Relaxed structures from a DFT study of these cases:
- MoF6 adsorbed on a full inhibitor layer of 3-hexyne (bound by hexyne → C6H9* + ½ H2; 2.8 per nm²) on bare TiN(100)
- the reaction MoF6 → MoF5* + F* at a full inhibitor layer of 3-hexyne (bound by hexyne → C6H9* + ½ H2; 2.8 per nm²) on bare TiN(100)
- MoF6 adsorbed on a full inhibitor layer of 3-hexyne (bound by hexyne → C6H9* + ½ H2; 2.8 per nm²), less one molecule per cell, on bare TiN(100)
- the reaction MoF6 → MoF5* + F* at a full inhibitor layer of 3-hexyne (bound by hexyne → C6H9* + ½ H2; 2.8 per nm²), less one molecule per cell, on bare TiN(100)

They can include metastable forms and reference structures, such as a clean host or a free molecule. Learned potentials proposed many of the starting structures, and made any amorphous part.

A slab (C24F6H36MoN80Ti80, net moment 1.6 μB), relaxed in r2SCAN+rVV10 with the first 80 atoms held:
227
Lattice="13.3585 0 0 0 13.3585 0 0 0 25" pbc="T T F"
N 0 0 6
N 6.679 0 6
Ti 4.676 0.668 6
Ti 11.355 0.668 6
N 2.672 1.336 6
N 9.351 1.336 6
Ti 0.668 2.004 6
Ti 7.347 2.004 6
N 5.343 2.672 6
N 12.023 2.672 6
Ti 3.34 3.34 6
Ti 10.019 3.34 6
N 1.336 4.008 6
N 8.015 4.008 6
Ti 6.011 4.676 6
Ti 12.691 4.676 6
N 4.008 5.343 6
N 10.687 5.343 6
Ti 2.004 6.011 6
Ti 8.683 6.011 6
N 0 6.679 6
N 6.679 6.679 6
Ti 4.676 7.347 6
Ti 11.355 7.347 6
N 2.672 8.015 6
N 9.351 8.015 6
Ti 0.668 8.683 6
Ti 7.347 8.683 6
N 5.343 9.351 6
N 12.023 9.351 6
Ti 3.34 10.019 6
Ti 10.019 10.019 6
N 1.336 10.687 6
N 8.015 10.687 6
Ti 6.011 11.355 6
Ti 12.691 11.355 6
N 4.008 12.023 6
N 10.687 12.023 6
Ti 2.004 12.691 6
Ti 8.683 12.691 6
Ti 0 0 8.112
Ti 6.679 0 8.112
N 4.676 0.668 8.112
N 11.355 0.668 8.112
Ti 2.672 1.336 8.112
Ti 9.351 1.336 8.112
N 0.668 2.004 8.112
N 7.347 2.004 8.112
Ti 5.343 2.672 8.112
Ti 12.023 2.672 8.112
N 3.34 3.34 8.112
N 10.019 3.34 8.112
Ti 1.336 4.008 8.112
Ti 8.015 4.008 8.112
N 6.011 4.676 8.112
N 12.691 4.676 8.112
Ti 4.008 5.343 8.112
Ti 10.687 5.343 8.112
N 2.004 6.011 8.112
N 8.683 6.011 8.112
Ti 0 6.679 8.112
Ti 6.679 6.679 8.112
N 4.676 7.347 8.112
N 11.355 7.347 8.112
Ti 2.672 8.015 8.112
Ti 9.351 8.015 8.112
N 0.668 8.683 8.112
N 7.347 8.683 8.112
Ti 5.343 9.351 8.112
Ti 12.023 9.351 8.112
N 3.34 10.019 8.112
N 10.019 10.019 8.112
Ti 1.336 10.687 8.112
Ti 8.015 10.687 8.112
N 6.011 11.355 8.112
N 12.691 11.355 8.112
Ti 4.008 12.023 8.112
Ti 10.687 12.023 8.112
N 2.004 12.691 8.112
N 8.683 12.691 8.112
N 13.355 -0.001 10.235
Ti 4.7 0.631 10.213
Ti 11.331 0.692 10.236
N 2.675 1.336 10.23
N 9.351 1.333 10.248
Ti 0.644 2.011 10.213
Ti 7.364 1.981 10.23
N 5.35 2.667 10.239
Ti 10.045 3.337 10.234
Ti 3.353 3.357 10.216
N 1.336 4.011 10.235
N 8.018 4.006 10.24
Ti 6.001 4.706 10.214
Ti 12.668 4.68 10.216
N 4.005 5.348 10.239
Ti 2.019 6.021 10.22
Ti 8.687 6.016 10.244
N 0.004 6.678 10.25
Ti 4.688 7.349 10.236
Ti 11.362 7.338 10.233
Ti 7.316 8.682 10.241
Ti 3.361 10.026 10.238
Ti 10.009 10.016 10.239
Ti 12.695 11.34 10.216
Ti 6.01 11.366 10.244
N 10.68 12.027 10.242
Ti 2.023 12.666 10.206
Ti 8.651 12.69 10.235
N 6.68 0 10.251
N 12.026 2.672 10.25
N 10.679 5.344 10.26
N 6.685 6.679 10.254
N 2.68 8.022 10.257
N 9.344 8.014 10.251
Ti 0.664 8.695 10.314
N 12.013 9.349 10.255
N 5.341 9.358 10.257
N 1.343 10.687 10.254
N 8.009 10.681 10.259
N 4.011 12.019 10.267
Ti 13.343 0.018 12.215
Ti 2.671 1.335 12.204
Ti 5.342 2.674 12.226
Ti 1.352 3.998 12.223
Ti 8.017 4.015 12.225
Ti 10.685 12.033 12.236
N 4.673 0.684 12.317
Ti 9.354 1.322 12.35
N 0.694 1.995 12.327
N 7.344 2.037 12.298
N 9.999 3.321 12.332
N 6.022 4.641 12.301
N 12.71 4.684 12.282
N 2.012 5.996 12.297
Ti 13.334 6.628 12.344
N 11.34 7.336 12.346
N 4.68 7.366 12.325
Ti 2.734 7.98 12.348
Ti 9.338 7.994 12.254
N 0.667 8.688 12.34
N 7.348 8.655 12.322
N 3.346 10.028 12.319
N 6.008 11.394 12.316
N 12.679 11.38 12.326
N 1.988 12.717 12.31
N 8.687 12.672 12.316
Ti 6.676 0.028 12.448
N 11.368 0.668 12.358
Ti 12.051 2.689 12.389
N 3.338 3.319 12.357
Ti 4.011 5.306 12.372
Ti 10.69 5.309 12.412
N 8.681 6 12.382
Ti 6.637 6.661 12.409
Ti 11.965 9.376 12.361
N 10.006 10.021 12.35
Ti 8.017 10.676 12.37
Ti 1.347 10.751 12.358
Ti 5.351 9.378 12.453
Ti 4.012 12.036 12.528
F 2.547 7.957 14.346
F 3.863 12.118 14.32
F 0.105 6.698 14.36
Mo 0.642 8.684 14.449
F 12.064 9.377 14.404
F 1.271 10.638 14.384
C 3.941 5.295 14.638
C 6.863 0.394 14.665
C 12.455 2.879 14.651
C 6.335 6.365 14.735
H 8.809 8.364 14.731
C 5.476 9.628 14.68
H 10.131 12.245 14.676
C 8.096 0.711 14.796
C 9.424 0.941 14.803
H 4.241 1.374 14.765
C 11.63 3.816 14.804
H 9.718 4.539 14.777
C 10.756 4.879 14.765
H 1.843 5.002 14.77
C 5.059 5.845 14.781
C 6.675 10.042 14.787
C 7.988 10.367 14.775
H 11.408 0.094 14.938
H 7.459 4.513 14.908
H 13.242 0.926 15.002
H 9.78 1.96 14.959
H 6.392 7.43 14.981
H 8.223 11.414 14.972
H 10.018 9.629 15.051
H 8.395 5.988 15.23
H 10.771 7.03 15.192
C 8.991 9.327 15.237
C 10.383 13.189 15.184
H 0.985 2.229 15.294
C 13.294 1.935 15.431
C 2.745 4.815 15.37
C 7.425 5.515 15.362
H 2.836 3.725 15.469
H 3.562 9.964 15.522
H 5.329 2.47 15.647
C 4.838 1.492 15.674
C 11.002 6.08 15.678
C 5.854 0.356 15.787
H 4.197 8.368 15.798
C 4.475 9.424 15.78
H 5.323 12.765 15.759
H 12.04 6.131 15.994
H 8.888 9.11 16.305
H 10.343 12.955 16.253
H 7.268 5.358 16.434
F 0.662 8.614 16.357
H 4.152 1.482 16.525
H 10.378 6 16.573
H 2.412 6.539 16.636
H 6.371 0.43 16.749
C 2.555 5.463 16.74
C 12.956 1.889 16.917
H 11.921 1.578 17.067
C 4.984 9.854 17.15
H 1.673 5.052 17.236
H 5.248 10.913 17.155
H 0.249 1.189 17.443
H 13.074 2.878 17.361
H 3.426 5.284 17.373
H 5.876 9.287 17.431
H 4.22 9.688 17.911
